Relaxed structures from a DFT study of a neutral In atom on Si's site in clean Si(001)-2×1, with its top layer of Ge

They can include metastable forms and reference structures, such as a clean host or a free molecule. Learned potentials proposed many of the starting structures, and made any amorphous part.

A slab (Ge16H32InSi207, net moment 1 μB), relaxed in r2SCAN+rVV10 with the first 64 atoms held:
256
Lattice="15.3748 0 0 0 15.3748 0 0 0 32.5" pbc="T T F"
H 1.133 1.922 6
H 2.711 1.922 6
H 4.977 1.922 6
H 6.554 1.922 6
H 8.82 1.922 6
H 10.398 1.922 6
H 12.664 1.922 6
H 14.242 1.922 6
H 1.133 5.766 6
H 2.711 5.766 6
H 4.977 5.766 6
H 6.554 5.766 6
H 8.82 5.766 6
H 10.398 5.766 6
H 12.664 5.766 6
H 14.242 5.766 6
H 1.133 9.609 6
H 2.711 9.609 6
H 4.977 9.609 6
H 6.554 9.609 6
H 8.82 9.609 6
H 10.398 9.609 6
H 12.664 9.609 6
H 14.242 9.609 6
H 1.133 13.453 6
H 2.711 13.453 6
H 4.977 13.453 6
H 6.554 13.453 6
H 8.82 13.453 6
H 10.398 13.453 6
H 12.664 13.453 6
H 14.242 13.453 6
Si 0 1.922 6.968
Si 3.844 1.922 6.968
Si 7.687 1.922 6.968
Si 11.531 1.922 6.968
Si 0 5.766 6.968
Si 3.844 5.766 6.968
Si 7.687 5.766 6.968
Si 11.531 5.766 6.968
Si 0 9.609 6.968
Si 3.844 9.609 6.968
Si 7.687 9.609 6.968
Si 11.531 9.609 6.968
Si 0 13.453 6.968
Si 3.844 13.453 6.968
Si 7.687 13.453 6.968
Si 11.531 13.453 6.968
Si 0 0 8.327
Si 3.844 0 8.327
Si 7.687 0 8.327
Si 11.531 0 8.327
Si 0 3.844 8.327
Si 3.844 3.844 8.327
Si 7.687 3.844 8.327
Si 11.531 3.844 8.327
Si 0 7.687 8.327
Si 3.844 7.687 8.327
Si 7.687 7.687 8.327
Si 11.531 7.687 8.327
Si 0 11.531 8.327
Si 3.844 11.531 8.327
Si 7.687 11.531 8.327
Si 11.531 11.531 8.327
Si 5.767 0 9.688
Si 9.609 -0.001 9.682
Si 13.452 0 9.688
Si 1.922 3.844 9.682
Si 5.766 3.844 9.688
Si 9.61 3.844 9.682
Si 13.453 3.844 9.688
Si 1.922 7.687 9.679
Si 5.766 7.688 9.686
Si 9.609 7.687 9.681
Si 13.452 7.688 9.687
Si 1.922 11.531 9.681
Si 5.766 11.532 9.687
Si 9.61 11.531 9.682
Si 13.453 11.532 9.687
Si 1.921 15.372 9.679
Si 1.921 1.917 11.032
Si 5.767 1.922 11.049
Si 9.609 1.921 11.038
Si 13.451 1.922 11.049
Si 1.922 5.768 11.036
Si 5.767 5.767 11.048
Si 9.609 5.767 11.039
Si 13.452 5.767 11.048
Si 1.922 9.608 11.033
Si 5.767 9.609 11.047
Si 9.61 9.609 11.037
Si 13.452 9.609 11.047
Si 1.921 13.452 11.038
Si 5.768 13.453 11.05
Si 9.609 13.452 11.04
Si 13.45 13.453 11.05
Si 0.008 1.919 12.398
Si 3.834 1.918 12.396
Si 7.696 1.922 12.405
Si 11.523 1.923 12.405
Si 0.006 5.77 12.399
Si 3.838 5.77 12.399
Si 7.694 5.767 12.403
Si 11.525 5.769 12.403
Si 0.007 9.608 12.396
Si 3.837 9.61 12.396
Si 7.695 9.608 12.402
Si 11.524 9.609 12.402
Si 7.696 13.45 12.407
Si 0.004 13.453 12.401
Si 3.839 13.454 12.4
Si 11.523 13.451 12.407
Si 0.012 3.844 13.749
Si 3.825 3.842 13.748
Si 0.011 0 13.763
Si 3.837 0 13.761
Si 7.702 -0.001 13.764
Si 11.524 0 13.764
Si 7.695 3.846 13.762
Si 11.516 3.848 13.762
Si 0.011 7.691 13.761
Si 3.837 7.693 13.759
Si 7.701 7.689 13.764
Si 11.524 7.69 13.766
Si 0.006 11.528 13.754
Si 3.834 11.53 13.754
Si 7.698 11.525 13.766
Si 11.515 11.526 13.766
Si 1.926 0.006 15.141
Si 5.751 3.835 15.084
Si 13.458 3.844 15.084
Si 1.918 3.853 15.134
Si 9.605 3.854 15.148
Si 1.925 7.698 15.137
Si 5.768 7.691 15.1
Si 9.612 7.69 15.147
Si 13.457 7.693 15.105
Si 1.92 11.538 15.128
Si 5.761 11.521 15.097
Si 13.452 11.521 15.096
Si 5.77 15.369 15.101
Si 9.614 15.371 15.146
Si 13.456 15.37 15.105
Si 9.606 11.515 15.155
Si 5.763 1.921 16.445
Si 13.459 1.93 16.441
Si 5.748 5.755 16.428
Si 13.461 5.759 16.437
Si 5.766 13.441 16.445
Si 13.458 13.438 16.446
Si 1.925 1.935 16.503
Si 9.609 1.926 16.506
Si 1.92 5.777 16.503
Si 9.607 5.777 16.523
Si 1.922 9.626 16.499
Si 5.773 9.607 16.462
Si 9.61 9.595 16.539
Si 13.445 9.612 16.465
Si 9.612 13.444 16.51
Si 1.925 13.454 16.501
Si 3.874 1.935 17.837
Si 7.655 1.915 17.833
Si 11.567 1.93 17.827
Si 15.348 1.94 17.832
Si 3.868 5.781 17.835
Si 7.626 5.76 17.818
Si 11.58 5.772 17.83
Si 15.345 5.791 17.835
Si 3.868 9.625 17.834
Si 15.351 9.634 17.835
Si 7.657 13.426 17.834
Si 11.569 13.421 17.834
Si 3.875 13.453 17.833
Si 15.351 13.457 17.833
Si 7.657 9.582 17.874
Si 11.56 9.591 17.877
Si 3.876 0.005 19.183
Si 15.328 0.012 19.179
Si 7.637 3.848 19.181
Si 3.906 3.863 19.195
Si 11.604 3.858 19.191
Si 15.351 3.869 19.188
Si 7.496 7.636 19.202
Si 3.832 7.709 19.192
Si 11.654 7.653 19.219
Si 15.336 7.72 19.194
Si 3.912 11.539 19.204
Si 7.667 11.515 19.22
Si 11.583 11.516 19.236
Si 15.346 11.546 19.209
Si 7.625 15.355 19.174
Si 11.592 15.364 19.15
Si 9.62 3.764 20.42
Si 9.621 15.307 20.383
Si 1.91 0.008 20.454
Si 1.942 3.859 20.461
Si 1.893 7.706 20.468
Si 1.948 11.544 20.468
Si 9.621 11.526 20.519
Si 5.745 -0.001 20.627
Si 13.448 0.009 20.614
Si 5.785 3.865 20.65
Si 13.48 3.878 20.64
Si 5.663 7.721 20.649
Si 13.492 7.75 20.65
In 9.559 7.648 20.676
Si 5.792 11.544 20.657
Si 13.477 11.554 20.668
Si 9.587 1.822 21.685
Si 1.929 1.932 21.792
Si 1.92 5.781 21.802
Si 1.922 9.624 21.813
Si 1.931 13.469 21.807
Si 9.619 13.475 21.79
Si 5.755 1.924 22.008
Si 13.5 1.94 21.989
Si 5.721 5.806 22.032
Si 13.513 5.821 22.013
Si 5.781 13.47 22.04
Si 13.457 13.494 22.039
Si 5.769 9.636 22.065
Si 13.437 9.656 22.092
Si 9.629 9.789 22.081
Si 9.576 5.268 22.191
Si 11.454 2.017 23.148
Si 7.79 1.795 23.194
Si 0.093 1.809 23.3
Si 3.77 2.061 23.295
Si 3.745 5.657 23.316
Si 0.097 5.929 23.329
Si 11.544 6.056 23.301
Si 0.082 9.512 23.317
Si 3.764 9.763 23.318
Si 3.781 13.341 23.306
Si 11.456 13.399 23.303
Si 0.084 13.609 23.305
Si 7.797 13.592 23.275
Si 7.654 6.094 23.378
Si 7.701 9.548 23.464
Si 11.509 9.913 23.473
Ge 2.914 0.013 24.115
Ge 10.537 0.054 24.104
Ge 0.941 3.863 24.115
Ge 8.315 3.949 24.113
Ge 2.902 7.716 24.132
Ge 0.945 11.562 24.126
Ge 8.607 11.565 24.247
Ge 10.759 4.026 24.259
Ge 10.703 7.911 24.49
Ge 0.534 0.022 24.921
Ge 8.163 0.057 24.897
Ge 3.318 3.85 24.916
Ge 0.526 7.725 24.937
Ge 3.322 11.558 24.925
Ge 8.214 7.768 25.035
Ge 11.055 11.726 25.056

A slab (Ge16H32InSi207, net moment 1 μB), relaxed in r2SCAN+rVV10 with the first 64 atoms held:
256
Lattice="15.3748 0 0 0 15.3748 0 0 0 32.5" pbc="T T F"
H 1.133 1.922 6
H 2.711 1.922 6
H 4.977 1.922 6
H 6.554 1.922 6
H 8.82 1.922 6
H 10.398 1.922 6
H 12.664 1.922 6
H 14.242 1.922 6
H 1.133 5.766 6
H 2.711 5.766 6
H 4.977 5.766 6
H 6.554 5.766 6
H 8.82 5.766 6
H 10.398 5.766 6
H 12.664 5.766 6
H 14.242 5.766 6
H 1.133 9.609 6
H 2.711 9.609 6
H 4.977 9.609 6
H 6.554 9.609 6
H 8.82 9.609 6
H 10.398 9.609 6
H 12.664 9.609 6
H 14.242 9.609 6
H 1.133 13.453 6
H 2.711 13.453 6
H 4.977 13.453 6
H 6.554 13.453 6
H 8.82 13.453 6
H 10.398 13.453 6
H 12.664 13.453 6
H 14.242 13.453 6
Si 0 1.922 6.968
Si 3.844 1.922 6.968
Si 7.687 1.922 6.968
Si 11.531 1.922 6.968
Si 0 5.766 6.968
Si 3.844 5.766 6.968
Si 7.687 5.766 6.968
Si 11.531 5.766 6.968
Si 0 9.609 6.968
Si 3.844 9.609 6.968
Si 7.687 9.609 6.968
Si 11.531 9.609 6.968
Si 0 13.453 6.968
Si 3.844 13.453 6.968
Si 7.687 13.453 6.968
Si 11.531 13.453 6.968
Si 0 0 8.327
Si 3.844 0 8.327
Si 7.687 0 8.327
Si 11.531 0 8.327
Si 0 3.844 8.327
Si 3.844 3.844 8.327
Si 7.687 3.844 8.327
Si 11.531 3.844 8.327
Si 0 7.687 8.327
Si 3.844 7.687 8.327
Si 7.687 7.687 8.327
Si 11.531 7.687 8.327
Si 0 11.531 8.327
Si 3.844 11.531 8.327
Si 7.687 11.531 8.327
Si 11.531 11.531 8.327
Si 5.766 0 9.689
Si 9.608 -0.001 9.683
Si 1.922 3.843 9.682
Si 5.765 3.843 9.688
Si 9.609 3.843 9.683
Si 13.454 3.842 9.687
Si 1.922 7.687 9.682
Si 5.765 7.687 9.688
Si 9.609 7.687 9.683
Si 13.454 7.687 9.687
Si 1.92 11.536 9.678
Si 5.766 11.531 9.688
Si 9.608 11.531 9.683
Si 13.456 11.535 9.683
Si 1.921 15.372 9.68
Si 13.455 15.369 9.684
Si 1.918 1.918 11.035
Si 9.608 1.921 11.04
Si 13.461 1.913 11.039
Si 1.921 5.765 11.04
Si 5.765 5.765 11.05
Si 9.61 5.764 11.04
Si 13.454 5.764 11.048
Si 1.913 9.615 11.03
Si 5.764 9.61 11.049
Si 9.607 9.61 11.039
Si 13.459 9.616 11.038
Si 1.919 13.454 11.041
Si 9.605 13.453 11.042
Si 5.766 1.922 11.051
Si 5.763 13.453 11.051
Si 13.449 13.452 11.051
Si 0.006 1.916 12.404
Si 3.833 1.915 12.397
Si 7.692 1.924 12.41
Si 11.537 1.907 12.386
Si 0.007 5.762 12.406
Si 3.839 5.766 12.406
Si 7.693 5.764 12.404
Si 11.528 5.763 12.402
Si 0.005 9.608 12.403
Si 3.826 9.623 12.389
Si 7.691 9.605 12.407
Si 11.536 9.621 12.384
Si 0.002 13.45 12.405
Si 3.835 13.456 12.405
Si 7.689 13.452 12.408
Si 11.521 13.451 12.407
Si 11.535 3.821 13.738
Si 3.816 7.707 13.742
Si 11.539 7.706 13.735
Si 3.833 0.001 13.768
Si 7.694 0.001 13.769
Si 11.52 -0.001 13.766
Si 0.007 3.837 13.764
Si 3.822 3.834 13.755
Si 7.697 3.848 13.772
Si 0.01 7.686 13.764
Si 7.7 7.682 13.768
Si -0.001 11.528 13.765
Si 3.822 11.534 13.763
Si 7.686 11.529 13.767
Si 11.512 11.528 13.764
Si 0.009 15.37 13.766
Si 5.764 0.004 15.111
Si 9.607 0.001 15.149
Si 1.918 3.839 15.149
Si 5.752 3.836 15.1
Si 9.638 3.827 15.117
Si 13.45 3.836 15.103
Si 1.922 7.683 15.147
Si 5.745 7.704 15.079
Si 9.644 7.694 15.11
Si 13.455 7.681 15.102
Si 1.91 11.529 15.145
Si 5.751 11.533 15.106
Si 9.597 11.524 15.147
Si 13.441 11.526 15.106
Si 1.92 15.371 15.147
Si 13.452 15.369 15.106
Si 5.615 5.787 16.381
Si 9.733 5.766 16.42
Si 1.915 1.917 16.517
Si 5.76 1.925 16.471
Si 9.599 1.925 16.519
Si 13.447 1.915 16.457
Si 1.896 5.761 16.519
Si 13.474 5.758 16.458
Si 1.909 9.606 16.513
Si 5.745 9.612 16.457
Si 9.598 9.597 16.51
Si 13.443 9.602 16.454
Si 1.912 13.449 16.516
Si 9.599 13.449 16.513
Si 13.443 13.447 16.459
Si 5.755 13.454 16.461
Si 11.552 1.91 17.843
Si 15.338 1.915 17.847
Si 11.593 5.749 17.831
Si 3.857 9.605 17.849
Si 7.642 9.631 17.844
Si 11.547 9.599 17.84
Si 15.333 9.602 17.845
Si 7.648 13.445 17.848
Si 11.548 13.442 17.846
Si 15.336 13.449 17.848
Si 3.863 1.916 17.852
Si 7.651 1.878 17.865
In 7.681 5.732 17.869
Si 3.829 5.756 17.854
Si 15.342 5.76 17.852
Si 3.862 13.446 17.85
Si 3.905 3.832 19.218
Si 11.581 3.829 19.204
Si 15.34 3.835 19.21
Si 3.845 7.685 19.21
Si 11.532 7.674 19.193
Si 15.289 7.683 19.208
Si 3.891 11.525 19.212
Si 7.64 11.541 19.208
Si 11.582 11.517 19.201
Si 15.334 11.524 19.204
Si 7.605 15.345 19.218
Si 3.856 15.368 19.211
Si 11.541 15.364 19.205
Si 15.297 15.371 19.21
Si 7.644 3.687 19.34
Si 7.562 7.837 19.316
Si 1.937 3.833 20.479
Si 9.645 3.772 20.518
Si 1.877 7.685 20.478
Si 9.568 7.666 20.479
Si 1.927 11.524 20.476
Si 9.616 11.501 20.464
Si 1.885 15.37 20.478
Si 9.573 15.35 20.477
Si 13.4 7.678 20.649
Si 13.462 11.52 20.65
Si 5.757 3.789 20.713
Si 13.464 3.831 20.653
Si 5.685 7.702 20.704
Si 5.77 11.518 20.665
Si 5.719 15.36 20.669
Si 13.41 15.367 20.654
Si 1.913 1.913 21.828
Si 9.584 5.731 21.809
Si 1.905 5.759 21.814
Si 1.901 9.606 21.825
Si 9.599 9.597 21.834
Si 1.899 13.446 21.815
Si 9.589 13.422 21.803
Si 9.624 1.862 21.876
Si 13.431 5.755 22.04
Si 13.433 9.599 22.044
Si 13.43 13.442 22.037
Si 5.722 1.883 22.105
Si 13.44 1.912 22.052
Si 5.746 5.748 22.062
Si 5.717 9.619 22.093
Si 5.738 13.439 22.062
Si 0.06 1.776 23.319
Si 7.745 1.753 23.344
Si 3.743 5.629 23.326
Si 11.433 5.635 23.306
Si 0.056 5.878 23.307
Si 7.751 5.865 23.32
Si 0.051 9.465 23.318
Si 7.74 9.456 23.325
Si 11.448 9.738 23.329
Si 3.732 13.315 23.33
Si 11.429 13.329 23.295
Si 0.048 13.564 23.306
Si 7.751 13.561 23.309
Si 3.732 2.02 23.365
Si 11.477 2.042 23.376
Si 3.724 9.746 23.355
Ge 0.911 3.829 24.132
Ge 8.61 3.811 24.135
Ge 2.873 7.679 24.139
Ge 10.578 7.686 24.126
Ge 0.899 11.517 24.137
Ge 8.612 11.509 24.124
Ge 10.604 0.003 24.16
Ge 2.848 15.351 24.16
Ge 3.283 3.842 24.945
Ge 10.989 3.858 24.938
Ge 0.491 7.667 24.926
Ge 8.202 7.662 24.932
Ge 10.993 11.542 24.918
Ge 0.466 15.349 24.932
Ge 3.266 11.537 24.958
Ge 8.208 15.334 24.951

A slab (Ge16H32InSi207, net moment 1 μB), relaxed in r2SCAN+rVV10 with the first 64 atoms held:
256
Lattice="15.3748 0 0 0 15.3748 0 0 0 32.5" pbc="T T F"
H 1.133 1.922 6
H 2.711 1.922 6
H 4.977 1.922 6
H 6.554 1.922 6
H 8.82 1.922 6
H 10.398 1.922 6
H 12.664 1.922 6
H 14.242 1.922 6
H 1.133 5.766 6
H 2.711 5.766 6
H 4.977 5.766 6
H 6.554 5.766 6
H 8.82 5.766 6
H 10.398 5.766 6
H 12.664 5.766 6
H 14.242 5.766 6
H 1.133 9.609 6
H 2.711 9.609 6
H 4.977 9.609 6
H 6.554 9.609 6
H 8.82 9.609 6
H 10.398 9.609 6
H 12.664 9.609 6
H 14.242 9.609 6
H 1.133 13.453 6
H 2.711 13.453 6
H 4.977 13.453 6
H 6.554 13.453 6
H 8.82 13.453 6
H 10.398 13.453 6
H 12.664 13.453 6
H 14.242 13.453 6
Si 0 1.922 6.968
Si 3.844 1.922 6.968
Si 7.687 1.922 6.968
Si 11.531 1.922 6.968
Si 0 5.766 6.968
Si 3.844 5.766 6.968
Si 7.687 5.766 6.968
Si 11.531 5.766 6.968
Si 0 9.609 6.968
Si 3.844 9.609 6.968
Si 7.687 9.609 6.968
Si 11.531 9.609 6.968
Si 0 13.453 6.968
Si 3.844 13.453 6.968
Si 7.687 13.453 6.968
Si 11.531 13.453 6.968
Si 0 0 8.327
Si 3.844 0 8.327
Si 7.687 0 8.327
Si 11.531 0 8.327
Si 0 3.844 8.327
Si 3.844 3.844 8.327
Si 7.687 3.844 8.327
Si 11.531 3.844 8.327
Si 0 7.687 8.327
Si 3.844 7.687 8.327
Si 7.687 7.687 8.327
Si 11.531 7.687 8.327
Si 0 11.531 8.327
Si 3.844 11.531 8.327
Si 7.687 11.531 8.327
Si 11.531 11.531 8.327
Si 1.923 0.004 9.684
Si 5.765 0.003 9.69
Si 13.454 0.002 9.69
Si 1.923 3.848 9.684
Si 5.755 3.831 9.673
Si 9.62 3.83 9.671
Si 13.453 3.848 9.691
Si 1.922 7.691 9.685
Si 5.767 7.688 9.691
Si 9.605 7.684 9.69
Si 13.452 7.689 9.692
Si 1.922 11.535 9.684
Si 9.615 11.538 9.679
Si 13.452 11.532 9.691
Si 5.755 11.551 9.673
Si 9.611 15.373 9.684
Si 1.927 1.926 11.042
Si 9.616 1.917 11.044
Si 5.758 5.741 11.025
Si 9.621 5.738 11.023
Si 1.925 5.77 11.045
Si 1.919 9.615 11.042
Si 5.748 9.636 11.025
Si 9.613 9.617 11.039
Si 1.926 13.458 11.042
Si 9.614 13.453 11.048
Si 5.773 1.922 11.055
Si 13.459 1.925 11.052
Si 13.451 5.769 11.057
Si 13.447 9.611 11.057
Si 5.771 13.459 11.056
Si 13.457 13.456 11.052
Si 7.686 5.642 12.323
Si 7.666 9.756 12.331
Si 0.013 1.928 12.408
Si 3.844 1.928 12.407
Si 7.702 1.901 12.413
Si 11.533 1.926 12.409
Si 0.008 5.772 12.41
Si 3.845 5.77 12.406
Si 11.522 5.772 12.416
Si 0.004 9.615 12.41
Si 3.834 9.624 12.406
Si 11.52 9.609 12.422
Si 0.011 13.459 12.409
Si 3.842 13.463 12.408
Si 7.699 13.481 12.415
Si 11.532 13.457 12.411
Si 0.023 0.006 13.77
Si 3.848 0.009 13.771
Si 7.713 0.004 13.779
Si 11.537 0.005 13.771
Si 0.016 3.849 13.77
Si 7.711 3.81 13.759
Si 11.532 3.847 13.771
Si 3.841 3.851 13.768
Si 0.023 7.694 13.77
Si 3.81 7.697 13.766
In 7.75 7.678 13.785
Si 11.568 7.689 13.791
Si 0.013 11.538 13.771
Si 3.837 11.542 13.77
Si 11.528 11.537 13.773
Si 7.703 11.574 13.773
Si 5.78 0.014 15.114
Si 13.469 0.008 15.113
Si 1.93 3.851 15.149
Si 5.777 3.855 15.101
Si 13.462 3.851 15.113
Si 13.489 7.695 15.118
Si 13.458 11.539 15.115
Si 5.766 11.551 15.112
Si 1.936 0.01 15.151
Si 9.629 0.008 15.156
Si 9.62 3.858 15.151
Si 1.914 7.699 15.153
Si 5.622 7.723 15.209
Si 1.925 11.544 15.151
Si 9.619 11.534 15.156
Si 9.763 7.699 15.277
Si 1.936 1.931 16.52
Si 5.781 1.938 16.463
Si 9.63 1.935 16.52
Si 13.469 1.93 16.466
Si 1.944 5.773 16.519
Si 5.783 5.766 16.474
Si 13.476 5.77 16.47
Si 1.94 9.623 16.522
Si 5.765 9.647 16.495
Si 13.472 9.62 16.47
Si 1.935 13.465 16.521
Si 5.777 13.468 16.469
Si 9.628 13.459 16.522
Si 13.468 13.462 16.467
Si 9.673 5.754 16.562
Si 9.668 9.637 16.566
Si 7.677 1.936 17.849
Si 7.688 5.783 17.85
Si 3.888 1.936 17.853
Si 11.58 1.933 17.858
Si 15.363 1.931 17.854
Si 11.606 5.748 17.891
Si 3.886 5.766 17.865
Si 15.369 5.774 17.856
Si 3.872 9.646 17.881
Si 7.683 9.62 17.854
Si 11.602 9.647 17.894
Si 15.364 9.624 17.857
Si 3.884 13.468 17.857
Si 7.676 13.466 17.852
Si 11.579 13.463 17.86
Si 15.361 13.467 17.856
Si 3.886 0.015 19.215
Si 7.64 0.013 19.212
Si 11.578 0.011 19.216
Si 15.326 0.012 19.218
Si 3.929 3.847 19.226
Si 11.64 3.836 19.244
Si 7.686 3.858 19.208
Si 15.373 3.851 19.217
Si 3.896 7.701 19.21
Si 7.646 7.7 19.215
Si 11.588 7.697 19.218
Si 15.333 7.699 19.213
Si 7.684 11.543 19.212
Si 15.371 11.547 19.219
Si 3.921 11.561 19.236
Si 11.638 11.56 19.245
Si 1.915 0.015 20.483
Si 9.604 0.014 20.479
Si 1.964 3.854 20.488
Si 9.657 3.854 20.48
Si 1.922 7.7 20.478
Si 9.612 7.699 20.479
Si 9.656 11.546 20.482
Si 1.958 11.554 20.496
Si 5.759 0.014 20.661
Si 13.448 0.013 20.671
Si 13.517 3.845 20.686
Si 5.819 3.857 20.662
Si 5.764 7.701 20.663
Si 13.453 7.7 20.67
Si 5.816 11.548 20.666
Si 13.514 11.556 20.687
Si 1.942 1.931 21.831
Si 9.63 1.934 21.823
Si 1.947 5.78 21.822
Si 9.635 5.777 21.819
Si 1.946 9.621 21.822
Si 9.634 9.621 21.819
Si 1.939 13.475 21.836
Si 9.63 13.468 21.823
Si 5.791 1.935 22.055
Si 13.484 1.926 22.075
Si 5.791 5.778 22.053
Si 13.483 5.778 22.062
Si 5.791 9.623 22.054
Si 13.482 9.623 22.063
Si 5.79 13.468 22.057
Si 13.484 13.475 22.076
Si 0.106 1.802 23.343
Si 7.787 1.806 23.325
Si 3.793 2.065 23.323
Si 11.475 2.064 23.326
Si 3.793 5.651 23.321
Si 11.478 5.651 23.322
Si 0.106 5.91 23.329
Si 7.79 5.907 23.32
Si 0.106 9.493 23.329
Si 7.79 9.494 23.321
Si 3.792 9.751 23.322
Si 11.478 9.752 23.323
Si 3.792 13.34 23.325
Si 11.474 13.342 23.326
Si 0.104 13.606 23.348
Si 7.787 13.597 23.326
Ge 2.939 0.016 24.144
Ge 10.61 0.016 24.139
Ge 0.969 3.859 24.138
Ge 8.648 3.857 24.134
Ge 2.934 7.701 24.137
Ge 10.616 7.702 24.133
Ge 0.967 11.547 24.139
Ge 8.648 11.545 24.133
Ge 8.231 0.015 24.94
Ge 3.348 3.859 24.934
Ge 11.027 3.859 24.936
Ge 0.557 7.701 24.943
Ge 8.237 7.7 24.933
Ge 3.346 11.545 24.934
Ge 11.026 11.546 24.934
Ge 0.566 0.018 24.961
